Relaxed structures from a DFT study of these cases:
- the reaction Hthd → C11H19O2* + H* (by C-H scission; Hthd = 2,2,6,6-tetramethyl-3,5-heptanedione (enol)) on bare Mo(110)
- the reaction Hthd → thd* + H* (by O-H scission; Hthd = 2,2,6,6-tetramethyl-3,5-heptanedione (enol)) on bare Mo(110)
- 2,2,6,6-tetramethyl-3,5-heptanedione (enol) adsorbed on bare Mo(110)

They can include metastable forms and reference structures, such as a clean host or a free molecule. Learned potentials proposed many of the starting structures, and made any amorphous part.

A slab (C11H20Mo88O2), relaxed in r2SCAN+rVV10 with the first 44 atoms held:
121
Lattice="12.9631 0 0 -6.1003 11.8623 0 0 0 30" pbc="T T F"
Mo 6.482 0 6
Mo 9.15 0.539 6
Mo 11.819 1.078 6
Mo 1.525 1.618 6
Mo 4.194 2.157 6
Mo 6.863 2.696 6
Mo 9.532 3.235 6
Mo -0.762 3.774 6
Mo 1.906 4.314 6
Mo 4.575 4.853 6
Mo 7.244 5.392 6
Mo -3.05 5.931 6
Mo -0.381 6.47 6
Mo 2.288 7.01 6
Mo 4.956 7.549 6
Mo 7.625 8.088 6
Mo -2.669 8.627 6
Mo 0 9.166 6
Mo 2.669 9.706 6
Mo 5.338 10.245 6
Mo -4.956 10.784 6
Mo -2.288 11.323 6
Mo 0 0 8.223
Mo 2.669 0.539 8.223
Mo 5.338 1.078 8.223
Mo 8.007 1.618 8.223
Mo 10.676 2.157 8.223
Mo 0.381 2.696 8.223
Mo 3.05 3.235 8.223
Mo 5.719 3.774 8.223
Mo 8.388 4.314 8.223
Mo -1.906 4.853 8.223
Mo 0.763 5.392 8.223
Mo 3.431 5.931 8.223
Mo 6.1 6.47 8.223
Mo 8.769 7.01 8.223
Mo -1.525 7.549 8.223
Mo 1.144 8.088 8.223
Mo 3.813 8.627 8.223
Mo 6.482 9.166 8.223
Mo -3.813 9.706 8.223
Mo -1.144 10.245 8.223
Mo 1.525 10.784 8.223
Mo 4.194 11.323 8.223
Mo 11.821 1.066 10.448
Mo 1.515 1.634 10.428
Mo 1.905 4.318 10.444
Mo 7.251 5.407 10.416
Mo -3.047 5.932 10.449
Mo 4.956 7.541 10.446
Mo 7.627 8.094 10.436
Mo 0.005 9.154 10.442
Mo 5.329 10.242 10.445
Mo 0.376 11.843 10.449
Mo 9.137 0.544 10.453
Mo 4.196 2.126 10.494
Mo 6.852 2.696 10.457
Mo 9.538 3.236 10.455
Mo -0.761 3.772 10.459
Mo 4.563 4.838 10.472
Mo -0.383 6.474 10.458
Mo 2.291 7.008 10.46
Mo -2.666 8.63 10.465
Mo 2.663 9.702 10.451
Mo -4.954 10.784 10.455
Mo -2.275 11.315 10.49
Mo 8.009 1.591 12.59
Mo 10.685 2.163 12.619
Mo 0.356 2.708 12.555
Mo 5.797 3.83 12.568
Mo 8.408 4.31 12.604
Mo -1.869 4.876 12.587
Mo 0.77 5.399 12.575
Mo 3.436 5.942 12.621
Mo 6.13 6.478 12.565
Mo 8.775 6.968 12.58
Mo -1.516 7.567 12.582
Mo 1.123 8.112 12.588
Mo 3.806 8.632 12.586
Mo 6.441 9.156 12.581
Mo -3.893 9.616 12.632
Mo 1.528 10.786 12.566
Mo 4.169 11.304 12.59
Mo 6.816 11.855 12.586
Mo 2.512 0.513 12.688
Mo 5.411 1.114 12.72
Mo 3.014 3.215 12.714
Mo -1.182 10.271 12.652
H 9.075 2.75 13.716
O 4.934 2.675 14.103
O -1.766 11.81 14.124
C 3.111 0.322 14.735
C 2.83 1.758 14.75
C 3.702 2.927 14.746
H -4.371 9.69 14.752
H 3.265 5.731 14.942
H 5.04 5.37 14.968
H -2.566 9.482 14.989
H 1.894 1.95 15.258
C -3.5 9.831 15.438
C 4.105 5.311 15.534
H -5.547 11.716 15.576
C -3.434 11.286 15.888
C 3.789 3.874 15.95
H 1.626 4.128 16.038
H -3.719 9.161 16.273
H 5.885 3.453 16.37
H 4.207 5.96 16.407
C -4.82 11.688 16.396
C 2.459 3.887 16.706
H -1.402 11.164 16.673
H 1.285 0.799 16.889
C 4.918 3.384 16.872
C -2.407 11.406 17.025
H -5.165 10.951 17.123
H 4.762 2.345 17.164
H 2.258 2.928 17.189
H 3.7 0.558 17.427
H 2.494 4.649 17.486
H 4.953 3.994 17.777
H -2.662 10.722 17.838

A slab (C11H20Mo88O2), relaxed in r2SCAN+rVV10 with the first 44 atoms held:
121
Lattice="12.9631 0 0 -6.1003 11.8623 0 0 0 30" pbc="T T F"
Mo 6.482 0 6
Mo 9.15 0.539 6
Mo 11.819 1.078 6
Mo 1.525 1.618 6
Mo 4.194 2.157 6
Mo 6.863 2.696 6
Mo 9.532 3.235 6
Mo -0.762 3.774 6
Mo 1.906 4.314 6
Mo 4.575 4.853 6
Mo 7.244 5.392 6
Mo -3.05 5.931 6
Mo -0.381 6.47 6
Mo 2.288 7.01 6
Mo 4.956 7.549 6
Mo 7.625 8.088 6
Mo -2.669 8.627 6
Mo 0 9.166 6
Mo 2.669 9.706 6
Mo 5.338 10.245 6
Mo -4.956 10.784 6
Mo -2.288 11.323 6
Mo 0 0 8.223
Mo 2.669 0.539 8.223
Mo 5.338 1.078 8.223
Mo 8.007 1.618 8.223
Mo 10.676 2.157 8.223
Mo 0.381 2.696 8.223
Mo 3.05 3.235 8.223
Mo 5.719 3.774 8.223
Mo 8.388 4.314 8.223
Mo -1.906 4.853 8.223
Mo 0.763 5.392 8.223
Mo 3.431 5.931 8.223
Mo 6.1 6.47 8.223
Mo 8.769 7.01 8.223
Mo -1.525 7.549 8.223
Mo 1.144 8.088 8.223
Mo 3.813 8.627 8.223
Mo 6.482 9.166 8.223
Mo -3.813 9.706 8.223
Mo -1.144 10.245 8.223
Mo 1.525 10.784 8.223
Mo 4.194 11.323 8.223
Mo 11.807 1.074 10.433
Mo 1.508 1.62 10.44
Mo 9.529 3.235 10.445
Mo 1.89 4.324 10.419
Mo 7.245 5.398 10.424
Mo 9.913 5.925 10.446
Mo 4.959 7.544 10.439
Mo 7.626 8.085 10.45
Mo -2.658 8.611 10.425
Mo 0.386 11.859 10.447
Mo 9.148 0.54 10.451
Mo 4.18 2.142 10.512
Mo 6.841 2.684 10.471
Mo -0.767 3.771 10.453
Mo 4.563 4.846 10.456
Mo -0.383 6.463 10.452
Mo 2.286 7.013 10.455
Mo 0 9.169 10.467
Mo 2.67 9.704 10.452
Mo 5.342 10.248 10.45
Mo -4.943 10.795 10.45
Mo -2.277 11.34 10.511
Mo 0.355 2.7 12.545
Mo 8.055 1.584 12.566
Mo 10.69 2.131 12.586
Mo 3.008 3.267 12.638
Mo 5.815 3.785 12.602
Mo 8.397 4.29 12.573
Mo -1.91 4.864 12.584
Mo 0.747 5.402 12.56
Mo 3.425 5.961 12.572
Mo 6.101 6.451 12.594
Mo 8.733 6.979 12.576
Mo -1.547 7.521 12.592
Mo 1.145 8.097 12.584
Mo 3.807 8.622 12.591
Mo 6.42 9.104 12.561
Mo -3.848 9.676 12.629
Mo -1.113 10.249 12.584
Mo 1.546 10.774 12.574
Mo 4.219 11.312 12.589
Mo 6.879 11.818 12.621
Mo 2.621 0.538 12.799
Mo 5.417 1.051 12.78
H -2.245 9.077 13.636
O 5.335 2.703 14.282
C -4.613 11.052 14.394
H -4.567 9.905 14.486
C 3.065 2.046 14.722
C 4.037 3.136 14.653
H -5.692 11.218 14.673
C 3.387 0.635 14.811
O 4.786 0.277 14.893
H 4.582 5.969 14.946
H 2.152 2.332 15.223
H 6.005 4.971 15.343
H 2.22 5.07 15.435
H 5.251 0.845 15.531
H -2.354 9.883 15.605
C -3.708 11.596 15.553
C 5.006 5.264 15.681
C 4.091 4.06 15.892
H 0.829 1.175 16.091
C 2.705 4.573 16.282
C -2.991 10.459 16.276
C 1.506 0.464 16.57
H 2.045 3.777 16.634
H 5.116 5.822 16.615
H -3.731 9.785 16.714
H 5.69 2.9 16.82
C 4.672 3.225 17.05
H 2.8 5.3 17.091
H -2.366 10.853 17.08
H -5.215 11.593 17.089
H 4.051 2.346 17.245
H 2.103 0.993 17.316
H 4.709 3.815 17.968
